Relaxed crystal structures

Ta3W4 (I4/mmm), relaxed in r2SCAN:
{"group": "I4/mmm", "cell": {"a": 3.203, "c": 22.752}, "sites": [["Ta", "2a", 0, 0, 0], ["Ta", "4e", 0, 0, 0.2879], ["W", "4e", 0, 0, 0.1399], ["W", "4e", 0, 0, 0.4277]]}

Ta5W4 (I4/mmm), relaxed in r2SCAN:
{"group": "I4/mmm", "cell": {"a": 9.734, "c": 3.226}, "sites": [["Ta", "2a", 0, 0, 0], ["Ta", "8i", 0.3267, 0, 0], ["W", "8h", 0.3308, 0.3308, 0]]}

TiTa6W5 (Immm), relaxed in r2SCAN:
{"group": "Immm", "cell": {"a": 4.56, "b": 6.47, "c": 13.746}, "sites": [["Ti", "2a", 0, 0, 0], ["Ta", "4h", 0, 0.2452, 0.5], ["Ta", "8l", 0, 0.2526, 0.1684], ["W", "2d", 0.5, 0, 0.5], ["W", "4i", 0, 0, 0.3324], ["W", "4j", 0.5, 0, 0.1627]]}

TiTa6W5 (Amm2), relaxed in r2SCAN:
{"group": "Amm2", "cell": {"a": 3.228, "b": 6.459, "c": 19.459}, "sites": [["Ti", "2a", 0, 0, 0], ["Ta", "2a", 0, 0, 0.1611], ["W", "2a", 0, 0, 0.3369], ["Ta", "2a", 0, 0, 0.5002], ["Ta", "2a", 0, 0, 0.6639], ["Ta", "2a", 0, 0, 0.8393], ["W", "4e", 0.5, 0.25, 0.0826], ["Ta", "4e", 0.5, 0.2455, 0.2519], ["W", "4e", 0.5, 0.2461, 0.416]]}

Ta4W3Ru (Pmmm), relaxed in r2SCAN:
{"group": "Pmmm", "cell": {"a": 3.202, "b": 4.547, "c": 9.074}, "sites": [["Ta", "1a", 0, 0, 0], ["Ta", "1c", 0, 0, 0.5], ["Ta", "2r", 0, 0.5, 0.2523], ["W", "1f", 0.5, 0.5, 0], ["W", "2s", 0.5, 0, 0.2528], ["Ru", "1h", 0.5, 0.5, 0.5]]}

Ta5W4 (I4/mmm), relaxed in r2SCAN:
{"group": "I4/mmm", "cell": {"a": 3.234, "c": 29.137}, "sites": [["Ta", "2a", 0, 0, 0], ["Ta", "4e", 0, 0, 0.1105], ["Ta", "4e", 0, 0, 0.2201], ["W", "4e", 0, 0, 0.334], ["W", "4e", 0, 0, 0.4449]]}
